Relaxed surfaces of Y6ZnS4 (Cmcm)

Miller indices refer to the conventional cell with roughly a = 3.9 Å, b = 13.0 Å, c = 20.1 Å. A slab's termination, or an adsorbate's site, needn't be the most stable one. Unless it was free, the lattice is the bulk crystal's, which may come from another functional.

A (130) slab (32 S, 48 Y and 8 Zn atoms), relaxed in r2SCAN:
88
Lattice="8.7217 0 0 0 20.0386 0 0 0 26.969" pbc="T T F"
Zn 1.436 15.029 7.803
Y 4.438 15.029 7.977
S 5.196 12.429 8.192
S 5.196 17.629 8.192
Y 7.807 13.266 8.28
Y 7.807 16.792 8.28
S 0.027 10.764 8.765
Y 2.599 11.792 8.796
Y 2.599 18.265 8.796
S 0.027 19.294 8.765
S 3.47 0.805 9.268
S 3.47 9.214 9.268
Y 6.118 10.099 9.305
Y 6.118 19.959 9.305
Y 0.884 1.647 9.79
S 6.98 2.501 9.787
S 6.98 7.519 9.787
Y 0.884 8.372 9.79
Y 4.346 3.2 10.269
Y 4.346 6.819 10.269
Zn 1.976 5.01 10.503
Y 1.946 15.029 10.59
Zn 7.662 15.029 10.601
Y 7.722 5.01 10.659
Y 5.23 13.275 10.981
Y 5.23 16.782 10.981
S 2.608 12.472 11.344
S 2.608 17.585 11.344
Y 8.671 11.774 11.478
Y 8.671 18.284 11.478
S 6.096 10.823 11.848
S 6.096 19.235 11.848
Y 3.473 0.013 12.038
Y 3.473 10.006 12.038
S 0.822 0.753 12.287
S 0.822 9.266 12.287
Y 6.962 1.72 12.555
Y 6.962 8.299 12.555
S 4.345 2.458 12.847
S 4.345 7.562 12.847
Y 1.722 3.263 13.024
Y 1.722 6.757 13.024
Y 5.09 5.01 13.419
Zn 4.983 15.029 13.415
Y 7.925 15.029 13.55
Zn 8.031 5.01 13.554
Y 2.571 13.282 13.945
Y 2.571 16.776 13.945
S 8.67 12.477 14.122
S 8.67 17.581 14.122
Y 6.052 11.74 14.414
Y 6.052 18.318 14.414
S 3.47 10.773 14.682
S 3.47 19.285 14.682
Y 0.82 10.032 14.931
Y 0.82 20.025 14.931
S 6.918 0.804 15.121
S 6.918 9.216 15.121
Y 4.344 1.755 15.491
Y 4.344 8.264 15.491
S 1.685 2.453 15.626
S 1.685 7.566 15.626
Y 7.784 3.256 15.988
Y 7.784 6.763 15.988
Y 5.293 15.029 16.31
Y 2.346 5.01 16.379
Zn 5.352 5.01 16.368
Zn 2.317 15.029 16.466
Y 8.669 13.219 16.7
Y 8.669 16.838 16.7
Y 3.408 11.667 17.179
S 6.035 12.52 17.182
S 6.035 17.538 17.182
Y 3.408 18.391 17.179
Y 6.896 0.08 17.664
Y 6.896 9.94 17.664
S 0.822 10.824 17.701
S 0.822 19.233 17.701
S 4.265 0.745 18.205
Y 1.693 1.773 18.173
Y 1.693 8.246 18.173
S 4.265 9.274 18.205
Y 5.208 3.246 18.689
Y 5.208 6.773 18.689
S 7.818 2.41 18.777
S 7.818 7.61 18.777
Y 8.577 5.01 18.992
Zn 2.857 5.01 19.166

A (025) slab (24 S, 36 Y and 6 Zn atoms), relaxed in r2SCAN with the first 26 atoms held:
66
Lattice="3.9106 0 0 1.9553 37.9871 0 0 0 25.4342" pbc="T T F"
Y 1.955 28.245 10.78
Y 1.955 34.779 10.975
Y 1.955 0.198 11.055
Y 3.911 3.604 11.135
Y 3.911 10.138 11.33
Y 1.955 6.9 11.379
Y 3.911 14.229 11.811
S 1.955 16.147 12.053
Y 3.911 18.032 12.37
Zn 1.955 12.038 12.51
S 1.955 19.998 12.489
S 3.911 35.898 12.524
S 3.911 1.297 12.67
S 1.955 4.583 12.844
Y 3.911 21.933 12.757
S 3.911 7.968 12.991
S 1.955 23.868 13.025
Zn 1.955 31.828 13.004
Y 3.911 25.834 13.144
S 1.955 27.719 13.461
Y 3.911 29.637 13.703
Y 1.955 36.966 14.135
Y 3.911 33.728 14.184
Y 1.955 2.275 14.379
Y 3.911 5.681 14.459
Y 1.955 9.088 14.54
Y 1.955 32.832 7.79
Y 3.911 36.011 7.838
Y 3.911 1.409 7.987
Y 1.955 4.756 8.058
Y 1.955 8.758 8.507
S 3.911 10.683 8.475
S 3.911 14.473 8.973
S 1.955 30.464 9.048
Zn 3.911 6.561 9.211
Y 1.955 12.478 9.294
S 3.911 33.77 9.373
Y 1.955 16.317 9.463
S 3.911 18.321 9.474
S 1.955 37.084 9.459
S 1.955 2.484 9.569
Y 1.955 20.25 9.917
S 3.911 22.146 9.862
Zn 3.911 26.135 10.21
Y 1.955 23.995 10.349
Y 3.911 31.424 10.696
Y 1.955 15.542 14.719
Y 3.911 12.371 15.081
Y 1.955 19.862 15.162
Zn 3.911 17.703 15.291
Y 1.955 23.612 15.598
S 3.911 21.713 15.652
S 3.911 3.383 15.956
S 1.955 6.773 15.998
S 3.911 25.543 16.042
Y 1.955 27.546 16.052
Y 1.955 31.385 16.24
S 3.911 9.939 16.257
Zn 3.911 37.302 16.305
S 1.955 13.544 16.396
S 3.911 29.391 16.546
S 3.911 33.18 17.039
Y 1.955 35.111 17.002
Y 3.911 1.11 17.459
Y 1.955 4.511 17.536
Y 3.911 7.641 17.633

A (012) slab (24 S, 36 Y and 6 Zn atoms), relaxed in r2SCAN:
66
Lattice="3.9106 0 0 0 32.6816 0 0 0 29.0887" pbc="T T F"
Y 0 0.444 7.795
Y 1.955 3.715 8.05
Y 1.955 7.707 8.873
S 0 9.646 9.025
S 0 30.635 8.96
S 1.955 1.341 9.385
Zn 0 5.443 9.371
S 0 13.416 9.918
Y 1.955 11.368 9.994
Y 0 28.267 10.501
Y 1.955 31.622 10.616
Y 1.955 15.231 10.653
S 0 17.213 10.903
Y 0 2.33 10.991
Y 1.955 5.565 11.587
Y 1.955 19.054 11.651
S 0 20.997 11.718
Y 0 8.748 11.765
Zn 0 25.287 11.951
S 1.955 29.298 11.976
Y 1.955 22.884 12.295
S 0 32.58 12.354
Y 0 12.878 12.698
S 1.955 3.118 12.838
Zn 1.955 10.602 13.06
S 1.955 14.729 13.195
S 0 6.468 13.291
Y 1.955 26.929 13.351
Y 0 16.565 13.733
Y 0 30.171 13.673
Y 1.955 0.703 14.149
S 1.955 18.473 14.207
Y 0 4.054 14.544
Y 0 20.395 14.544
Y 1.955 7.406 14.94
S 1.955 22.317 14.881
Y 0 10.619 15.416
Y 0 24.225 15.356
Y 1.955 13.861 15.738
S 0 1.64 15.798
S 1.955 26.061 15.893
Zn 1.955 30.188 16.029
S 1.955 4.991 16.251
Y 0 27.912 16.391
S 0 8.21 16.734
Y 1.955 17.906 16.794
S 1.955 11.492 17.113
Zn 0 15.503 17.138
Y 0 32.042 17.324
S 0 19.793 17.371
Y 1.955 21.736 17.438
Y 1.955 2.544 17.502
Y 0 5.779 18.098
S 0 23.577 18.186
Y 1.955 25.559 18.436
Y 1.955 9.168 18.473
Y 0 12.523 18.588
Y 1.955 29.423 19.095
S 0 27.374 19.171
Zn 0 2.666 19.718
S 1.955 6.767 19.704
S 0 10.155 20.129
S 0 31.144 20.064
Y 1.955 0.402 20.216
Y 1.955 4.394 21.038
Y 0 7.664 21.293

A (012) slab (40 S, 60 Y and 10 Zn atoms), relaxed in r2SCAN:
110
Lattice="3.9106 0 0 0 32.6816 0 0 0 37.0037" pbc="T T F"
Y 0 0.502 7.839
Y 1.955 3.752 8.095
Y 1.955 7.679 8.945
S 0 30.687 8.971
S 0 9.611 9.094
S 1.955 1.391 9.435
Zn 0 5.429 9.471
S 0 13.353 9.965
Y 1.955 11.325 10.071
Y 0 28.303 10.474
Y 1.955 15.179 10.649
Y 1.955 31.667 10.639
S 0 17.176 10.771
Y 0 2.361 11.049
Y 1.955 19.039 11.453
S 0 21.002 11.556
Y 1.955 5.564 11.679
Y 0 8.721 11.841
S 1.955 29.328 11.947
Zn 0 25.276 12.049
Y 1.955 22.889 12.21
S 0 32.614 12.397
Y 0 12.857 12.764
S 1.955 3.119 12.924
Zn 1.955 10.565 13.155
S 1.955 14.714 13.222
S 0 6.459 13.384
Y 1.955 27.01 13.353
Y 0 16.572 13.587
Y 0 30.179 13.643
S 1.955 18.497 14.019
Y 1.955 0.693 14.226
Y 0 20.43 14.364
Y 0 4.052 14.661
S 1.955 22.322 14.847
Y 1.955 7.405 15.038
Y 0 24.283 15.175
Y 0 10.663 15.506
Y 1.955 13.928 15.805
S 0 1.617 15.879
S 1.955 26.107 15.894
Zn 1.955 30.211 15.926
S 1.955 4.974 16.353
Y 0 27.98 16.403
Y 1.955 17.935 16.648
S 0 8.228 16.803
Zn 0 15.701 17.148
S 0 19.835 17.054
S 1.955 11.562 17.219
Y 0 31.957 17.322
Y 1.955 21.688 17.517
Y 1.955 2.514 17.579
S 0 23.615 17.917
Y 0 5.784 18.13
Y 1.955 9.153 18.502
Y 1.955 25.494 18.502
Y 0 12.522 18.873
S 0 27.372 19.087
Y 1.955 15.792 19.425
Y 1.955 29.3 19.487
Y 0 19.03 19.681
S 1.955 6.744 19.785
Zn 0 2.605 19.856
S 0 31.152 19.949
S 0 10.078 20.2
Y 1.955 0.371 20.356
Y 0 23.007 20.601
S 1.955 13.332 20.651
S 0 16.689 21.125
Zn 1.955 20.777 21.078
S 1.955 24.88 21.109
Y 1.955 4.378 21.199
Y 0 7.643 21.498
Y 0 26.704 21.828
Y 1.955 10.901 21.965
S 1.955 28.665 22.157
Y 0 14.254 22.343
Y 0 30.558 22.64
Y 1.955 17.614 22.777
S 1.955 32.491 22.984
Y 0 1.734 23.416
Y 0 20.808 23.361
S 0 11.847 23.62
Y 1.955 23.977 23.65
S 1.955 3.592 23.782
Zn 1.955 7.741 23.849
S 1.955 15.187 24.079
Y 0 5.449 24.24
S 0 18.374 24.607
Y 1.955 28.098 24.794
Zn 0 25.712 24.955
S 1.955 21.659 25.057
Y 0 9.585 25.163
Y 1.955 12.742 25.324
S 0 29.986 25.448
Y 1.955 31.949 25.551
Y 0 15.945 25.955
S 0 1.13 26.233
Y 1.955 3.127 26.355
Y 1.955 19.321 26.364
Y 0 22.685 26.529
Y 1.955 6.981 26.932
S 0 4.953 27.039
Zn 0 12.877 27.532
S 1.955 16.915 27.568
S 0 8.695 27.909
S 0 20.301 28.033
Y 1.955 10.627 28.059
Y 1.955 14.554 28.909
Y 0 17.804 29.165

A (132) slab (32 S, 48 Y and 8 Zn atoms), relaxed in r2SCAN:
88
Lattice="8.7217 0 0 -3.4614 20.8577 0 0 0 27.4687" pbc="T T F"
Y 5.078 14.489 8.035
S 2.541 15.438 8.056
Y -0.038 15.942 8.747
S -2.661 16.848 8.967
S -0.056 9.795 9.286
S 1.705 4.67 9.425
S 3.494 8.04 9.422
S 6.943 6.427 9.462
Y 2.561 10.568 9.607
Zn 5.334 2.336 9.694
Y 0.855 7.257 9.737
Y 6.049 9.065 9.707
Zn 4.946 12.221 9.746
Y -0.86 12.369 9.728
Y 3.46 17.406 9.674
Y 2.502 2.092 9.758
Y 7.804 3.87 9.786
Y 4.357 5.437 9.755
S 0.79 18.258 9.92
Y 2.578 13.955 10.5
Y -1.839 18.973 10.485
S 4.282 19.724 10.825
S -0.044 14.622 11.013
Y 1.667 20.52 11.276
Y 6.026 15.23 11.381
S 3.455 16.083 11.954
Y 8.509 1.152 12.118
Y -0.021 9.848 12.181
Y 1.697 4.583 12.325
Y 6.948 6.38 12.326
Y 3.411 8.307 12.314
S 6.093 8.945 12.339
Y 5.179 3.033 12.422
S 7.816 3.806 12.447
S 4.273 5.665 12.404
S 0.845 7.245 12.395
Zn 2.433 11.579 12.43
Y 0.838 16.783 12.351
Zn 2.775 1.244 12.468
Y 5.431 11.592 12.488
S -1.816 17.51 12.73
Y -0.006 13.177 13.302
Y 4.303 18.343 13.275
S 1.664 19.02 13.637
S 6.09 13.862 13.832
Y 3.451 14.538 14.194
Y -0.962 19.704 14.167
S 0.848 15.372 14.738
Zn 0.061 0.445 15.038
Y 5.784 0.432 14.981
S 3.399 8.218 15.021
Y 6.036 8.991 15.047
Zn -0.281 10.78 15.001
S 5.123 3.079 15.13
S 1.649 4.778 15.074
Y 4.268 5.644 15.143
S 6.942 6.358 15.064
Y 0.797 7.441 15.144
Y -1.806 16.099 15.117
Y 7.804 3.717 15.154
Y 2.515 2.176 15.288
Y 2.707 10.872 15.35
S 4.299 16.799 15.515
Y 1.729 17.652 16.087
Y 6.087 12.362 16.193
S -0.923 18.259 16.456
S 3.472 13.158 16.644
Y 0.871 13.909 16.984
Y 5.176 18.927 16.969
S -1.758 14.624 17.549
Y 1.638 4.767 17.732
Y 6.859 6.586 17.714
Y 3.411 8.154 17.683
Y -0.008 9.932 17.71
Y -0.108 20.512 17.74
Zn 2.808 20.661 17.723
Y 5.166 2.959 17.761
Zn 5.881 9.688 17.775
Y 4.294 15.476 17.795
Y -0.067 1.456 17.862
S 7.722 3.984 18.046
S 4.272 5.597 18.007
S 0.788 7.354 18.044
S 2.55 2.229 18.183
S 1.693 16.034 18.501
Y -0.93 16.94 18.721
S 5.214 17.443 19.412
Y 2.676 18.392 19.434

A (013) slab (32 S, 48 Y and 8 Zn atoms), relaxed in r2SCAN with the first 40 atoms held:
88
Lattice="3.9106 0 0 0 43.6035 0 0 0 27.0813" pbc="T T F"
Zn 1.955 0.675 11.531
Y 0 22.524 11.556
Y 0 26.64 11.716
S 1.955 28.572 11.808
Y 0 15.995 11.871
Y 1.955 19.3 11.857
S 1.955 32.444 11.941
Y 0 30.475 11.976
Y 1.955 12.593 12.058
Y 0 34.395 12.058
Y 0 38.314 12.139
Y 0 9.191 12.244
S 1.955 36.345 12.174
Y 1.955 5.886 12.258
S 1.955 40.218 12.307
Y 0 42.149 12.399
Y 0 2.662 12.559
Zn 1.955 24.51 12.584
S 0 20.49 13.381
S 1.955 17.104 13.499
S 0 13.814 13.582
S 1.955 10.428 13.701
Zn 0 6.407 14.498
Y 1.955 28.256 14.522
Y 1.955 32.373 14.682
Y 1.955 21.727 14.838
Y 0 25.032 14.824
S 0 34.304 14.774
Y 1.955 36.208 14.942
S 0 38.177 14.907
Y 0 18.325 15.024
Y 1.955 40.127 15.024
Y 1.955 0.443 15.105
S 0 42.077 15.14
Y 0 11.618 15.224
Y 1.955 14.923 15.21
S 0 2.346 15.274
Y 1.955 4.278 15.365
Y 1.955 8.394 15.526
Zn 0 30.243 15.55
S 0 2.566 7.756
S 1.955 42.529 7.783
Y 1.955 16.918 8.726
S 0 22.858 8.67
Y 1.955 20.939 8.85
Y 0 13.56 8.915
S 0 26.669 8.871
Y 0 0.216 8.983
Y 1.955 10.245 9.015
S 0 30.537 9.044
Y 0 6.973 9.116
Y 1.955 3.579 9.158
Y 1.955 28.57 9.209
S 0 34.388 9.163
Zn 0 38.447 9.215
Y 1.955 24.704 9.313
Y 1.955 32.473 9.337
Y 1.955 36.284 9.458
Y 1.955 40.66 9.586
Zn 0 18.81 9.718
S 1.955 14.761 10.4
S 0 11.373 10.566
S 0 4.756 10.732
S 1.955 8.078 10.672
S 1.955 26.162 16.349
S 0 22.839 16.409
S 1.955 19.545 16.515
S 0 16.157 16.681
Zn 1.955 12.108 17.363
Y 0 33.861 17.495
Y 0 38.237 17.623
Y 0 42.048 17.745
Y 0 6.214 17.769
Y 0 2.348 17.872
Y 0 27.339 17.923
Zn 1.955 36.074 17.866
S 1.955 40.133 17.918
S 1.955 0.381 18.037
Y 1.955 23.945 17.965
Y 0 20.673 18.066
Y 1.955 30.702 18.098
S 1.955 4.249 18.21
Y 0 9.979 18.231
Y 1.955 17.358 18.167
S 1.955 8.06 18.412
Y 0 14 18.356
S 1.955 28.352 19.325
S 0 31.992 19.298

A (025) slab (24 S, 36 Y and 6 Zn atoms), relaxed in r2SCAN with the first 26 atoms held:
66
Lattice="3.9106 0 0 1.9553 37.9871 0 0 0 25.3191" pbc="T T F"
Y 1.955 36.966 10.811
Y 3.911 33.728 10.86
Y 1.955 2.275 11.055
Y 3.911 5.681 11.135
Y 1.955 9.088 11.215
Y 1.955 15.621 11.41
Y 3.911 12.383 11.459
Y 1.955 19.713 11.891
S 3.911 21.631 12.133
Y 1.955 23.516 12.45
S 3.911 3.395 12.604
Zn 3.911 17.522 12.59
S 3.911 25.481 12.569
S 1.955 6.78 12.75
Y 1.955 27.417 12.837
S 3.911 10.066 12.924
S 1.955 13.451 13.071
S 3.911 29.352 13.105
Zn 3.911 37.311 13.084
Y 1.955 31.318 13.224
S 3.911 33.202 13.541
Y 1.955 35.12 13.783
Y 1.955 4.463 14.215
Y 3.911 1.225 14.264
Y 3.911 7.758 14.459
Y 1.955 11.165 14.54
Y 1.955 0.178 7.758
Y 3.911 3.553 7.912
Y 1.955 34.658 7.942
Y 1.955 6.886 8.068
Y 3.911 10.247 8.153
Y 3.911 14.253 8.602
S 1.955 16.183 8.562
S 1.955 19.992 9.055
S 3.911 35.929 9.244
Zn 1.955 12.053 9.286
S 3.911 1.266 9.372
Y 3.911 17.986 9.369
S 1.955 4.576 9.546
Y 3.911 21.84 9.549
S 1.955 23.862 9.565
S 3.911 7.957 9.651
Zn 1.955 31.952 9.669
Y 3.911 25.82 10.006
S 1.955 27.74 9.969
Y 3.911 29.657 10.427
Y 3.911 21.065 14.8
Y 3.911 14.449 14.868
Y 1.955 17.895 15.171
Y 3.911 25.362 15.244
Zn 1.955 23.212 15.37
S 1.955 27.207 15.736
Y 3.911 29.116 15.676
S 1.955 8.852 15.983
S 1.955 31.024 16.14
Y 3.911 33 16.124
S 3.911 12.084 16.205
S 1.955 15.519 16.233
Y 3.911 36.866 16.324
Zn 3.911 4.78 16.383
S 3.911 19.087 16.474
S 1.955 34.87 16.615
S 3.911 0.665 17.118
Y 1.955 2.588 17.083
Y 1.955 6.608 17.546
Y 3.911 9.772 17.57

A (131) slab (32 S, 48 Y and 8 Zn atoms), relaxed in r2SCAN with the first 32 atoms held:
88
Lattice="8.7217 0 0 2.6301 20.2465 0 0 0 27.5927" pbc="T T F"
S 3.468 17.842 11.663
Y 9.553 18.592 12.02
S 6.917 19.341 12.377
Zn 2.372 13.433 12.69
Y 5.343 13.425 12.747
Y 4.319 20.227 12.789
Y 8.674 11.639 12.878
S 6.059 10.803 13.025
S 7.787 0.662 13.148
Y 3.435 10.048 13.177
S 9.559 9.082 13.322
Y 8.674 15.102 13.379
Y 5.171 1.422 13.526
Y 6.923 8.262 13.452
S 4.286 7.442 13.582
Y 1.689 6.475 13.727
S 6.059 15.861 13.756
S 7.787 5.72 13.879
Y 5.171 4.885 14.026
Y 3.435 16.543 14.115
Zn 2.752 3.09 14.214
Y 8.503 3.098 14.157
S 9.559 17.429 14.527
Y 6.923 18.178 14.884
S 4.286 18.928 15.241
Y 2.712 13.012 15.611
Zn 8.464 13.02 15.554
Y 6.044 11.225 15.743
Y 10.411 19.814 15.654
S 3.428 10.389 15.89
S 5.157 0.248 16.012
Y 9.527 9.635 16.041
S 2.573 16.773 7.905
Y 5.115 15.825 8.001
Y 8.701 17.326 8.54
S 6.095 18.291 8.66
Y 3.494 18.926 9.28
S 9.536 19.78 9.413
Zn 4.953 13.698 9.926
Y 4.307 0.29 10.025
S 8.663 11.198 9.979
Y 7.885 13.83 9.994
S 1.702 1.165 10.141
Y 2.56 12.012 10.137
S 3.47 9.463 10.315
Y 6.041 10.507 10.42
Y 2.606 15.541 10.476
S 6.915 7.867 10.585
Y 7.787 1.782 10.729
Y 9.563 8.719 10.718
S 1.705 6.101 10.864
S 8.702 16.261 10.936
Y 4.331 6.948 10.988
Y 7.791 5.347 11.237
Y 6.048 16.941 11.212
Zn 5.425 3.519 11.266
Y 2.451 3.502 11.369
S 6.932 8.611 16.153
Y 4.281 7.845 16.29
Y 6.046 14.659 16.339
Y 2.529 1.008 16.401
S 1.653 7.022 16.389
Y 7.804 6.018 16.614
S 5.143 5.315 16.685
S 3.433 15.458 16.676
Y 2.519 4.465 16.906
Y 9.538 16.205 16.93
Y 5.825 2.684 17.078
Zn 8.821 2.682 17.052
S 6.927 17.004 17.479
Y 4.275 17.862 17.639
S 10.371 18.455 18.241
Y 8.728 12.461 18.295
Zn 5.911 12.25 18.362
Y 7.79 19.443 18.405
Y 3.435 10.752 18.5
Y 6.879 9.171 18.743
S 9.538 9.971 18.935
Y 1.632 7.364 19.009
Y 8.672 0.611 19.089
S 4.277 8.253 19.137
S 5.191 20.018 19.058
Y 5.153 5.635 19.289
S 7.719 6.641 19.451
Y 3.319 2.311 19.641
Y 8.664 4.1 19.59
Zn 6.328 2.276 19.833
S 2.557 4.913 19.793

A (134) slab (40 S, 60 Y and 10 Zn atoms), relaxed in r2SCAN:
110
Lattice="8.7217 0 0 1.7989 23.1419 0 0 0 27.8483" pbc="T T F"
Y 1.743 3.701 7.894
Zn 4.603 3.847 7.893
Y 2.717 23.081 8.034
S 0.873 6.26 8.122
S 6.999 0.245 8.227
Y 6.991 5.425 8.345
S 7.714 19.597 8.289
S 6.094 7.95 8.636
Y 3.501 6.926 8.689
Y 4.382 0.864 8.836
Y 5.289 20.343 8.943
S 2.663 9.53 8.959
Y 8.744 8.674 9.088
Y 4.251 16.126 9.131
S 7.829 11.26 9.295
S 2.626 20.78 9.434
Y 5.214 10.443 9.512
S 1.735 16.949 9.463
Y 1.729 11.926 9.741
Y 7.625 2.206 10.04
Y 7.853 17.571 10.02
Y 8.744 21.388 10.06
Zn 1.876 2.074 10.204
Zn 4.103 13.533 10.266
Y 7.027 13.648 10.355
Y 4.298 3.863 10.689
S 5.211 18.198 10.696
S 6.164 21.999 10.792
S 6.945 4.716 10.917
Y 0.858 5.492 10.909
S 3.458 6.458 11.305
Y 2.612 18.751 11.335
Y 6.109 7.244 11.405
Y 1.773 15.039 11.45
Y 3.547 22.532 11.439
S 8.738 8.04 11.661
Y 2.593 9.049 11.798
S 5.248 9.719 12.044
S 7.872 15.601 12.029
S 8.681 19.32 11.964
Y 7.868 10.611 12.134
Y 5.068 0.707 12.648
Zn 1.587 12.295 12.644
Y 5.222 16.104 12.604
Zn 8.032 0.729 12.657
Y 6.06 19.996 12.657
Y 4.587 12.271 12.786
Y 1.705 2.461 13.171
S 2.631 16.795 13.333
S 3.439 20.5 13.254
S 4.325 3.246 13.375
Y 6.949 4.029 13.516
S 0.826 4.984 13.706
Y 3.461 5.78 13.924
Y 8.722 17.351 13.924
Y 9.56 21.117 13.886
Y 7.883 13.586 13.962
S 6.097 6.577 14.142
Y 8.696 7.532 14.333
S 2.597 8.315 14.473
S 6.091 17.908 14.515
S 5.282 14.202 14.594
Y 5.218 9.1 14.677
Y 4.134 22.432 15.062
Zn 7.613 10.832 15.191
Y 1.855 10.854 15.201
Y 2.662 14.707 15.191
Y 3.5 18.598 15.244
Zn 7.134 22.408 15.205
Y 7.776 0.95 15.714
S 1.674 1.842 15.804
S 9.571 19.102 15.819
S 8.762 15.383 15.884
Y 4.33 2.511 16.05
S 6.907 3.521 16.187
Y 0.814 4.317 16.443
Y 5.175 12.171 16.409
Y 6.949 19.664 16.399
S 3.464 5.103 16.543
Y 6.11 15.951 16.513
Y 6.065 6.069 16.939
S 8.7 6.845 16.932
S 2.558 12.704 17.056
Y 2.625 7.698 17.159
S 3.51 16.505 17.152
Y 1.695 21.055 17.493
Zn 5.047 9.487 17.644
Zn 4.619 21.17 17.582
Y 8.02 9.355 17.808
Y 8.7 13.315 17.788
Y 9.591 17.132 17.828
Y 6.993 22.776 18.107
Y 1.708 1.118 18.336
S 6.096 13.923 18.415
S 6.987 17.754 18.386
S 7.815 0.301 18.554
Y 4.471 18.576 18.717
Y 6.901 2.887 18.761
S 4.26 2.031 18.889
Y 3.433 14.359 18.905
Y 2.541 10.697 19.012
S 0.829 3.61 19.212
Y 3.422 4.635 19.16
Y 8.653 6.136 19.503
S 8.645 11.316 19.622
S 9.73 15.105 19.559
S 6.05 5.301 19.726
Y 6.005 11.622 19.814
Zn 2.32 7.714 19.955
Y 5.18 7.859 19.954

A (027) slab (32 S, 48 Y and 8 Zn atoms), relaxed in r2SCAN with the first 29 atoms held:
88
Lattice="3.9106 0 0 1.9553 49.425 0 0 0 25.6681" pbc="T T F"
Y 3.911 38.021 10.974
Y 1.955 34.723 11.186
Zn 3.911 43.266 11.386
Y 3.911 31.338 11.576
Zn 3.911 19.411 11.766
Y 1.955 27.954 11.966
Y 3.911 24.656 12.179
S 1.955 39.301 12.423
Y 1.955 13.493 12.731
Y 1.955 21.455 12.673
S 3.911 35.928 12.744
S 3.911 15.404 12.784
Y 1.955 17.337 12.76
S 3.911 7.622 12.885
Y 1.955 9.576 12.885
S 3.911 11.53 12.884
Y 1.955 1.815 13.009
S 3.911 3.748 12.985
Y 1.955 5.659 13.038
S 1.955 32.649 13.025
Y 3.911 47.122 13.096
S 3.911 29.276 13.346
Y 1.955 43.921 13.591
Y 3.911 40.623 13.803
Zn 1.955 49.166 14.003
Y 1.955 37.239 14.193
Zn 1.955 25.311 14.383
Y 3.911 33.854 14.583
Y 1.955 30.556 14.795
S 1.955 41.347 7.559
S 1.955 45.144 7.581
S 1.955 48.92 7.597
Y 3.911 47.14 7.737
S 1.955 21.065 7.868
Y 3.911 39.443 7.859
Y 3.911 35.44 7.983
S 3.911 17.411 8.131
Y 3.911 43.225 8.115
Y 1.955 32.113 8.377
Y 3.911 28.813 8.679
Zn 1.955 37.382 8.873
Y 1.955 25.546 8.968
Y 1.955 18.792 9.219
Y 3.911 22.156 9.215
Zn 1.955 13.451 9.792
S 3.911 33.399 9.792
S 1.955 9.438 9.986
S 1.955 5.619 10.132
Y 3.911 15.667 10.061
S 1.955 1.787 10.195
Y 3.911 11.332 10.215
S 1.955 30.03 10.162
Y 3.911 7.57 10.299
Y 1.955 49.227 10.282
Y 3.911 3.667 10.383
Y 1.955 41.182 10.44
Y 1.955 45.314 10.419
S 3.911 47.272 10.367
S 3.911 26.747 10.455
S 1.955 23.428 10.723
Y 3.911 19.369 14.998
S 3.911 45.144 15.043
Y 3.911 27.412 15.316
S 1.955 41.828 15.304
Y 3.911 15.558 15.373
Y 3.911 23.155 15.413
Y 3.911 11.606 15.468
S 1.955 21.231 15.531
Y 3.911 7.832 15.554
S 1.955 13.577 15.635
S 1.955 17.446 15.607
S 3.911 38.55 15.606
Y 3.911 3.477 15.709
S 1.955 9.733 15.783
Zn 1.955 5.704 15.972
S 1.955 35.18 15.975
Y 1.955 0.337 16.512
Y 1.955 46.4 16.549
Y 3.911 43.027 16.791
Zn 3.911 31.22 16.883
Y 1.955 39.766 17.091
Y 3.911 36.47 17.386
Y 1.955 25.513 17.54
S 3.911 1.706 17.614
Y 1.955 33.149 17.788
Y 1.955 29.179 17.928
S 3.911 47.501 17.886
S 3.911 27.281 18.231
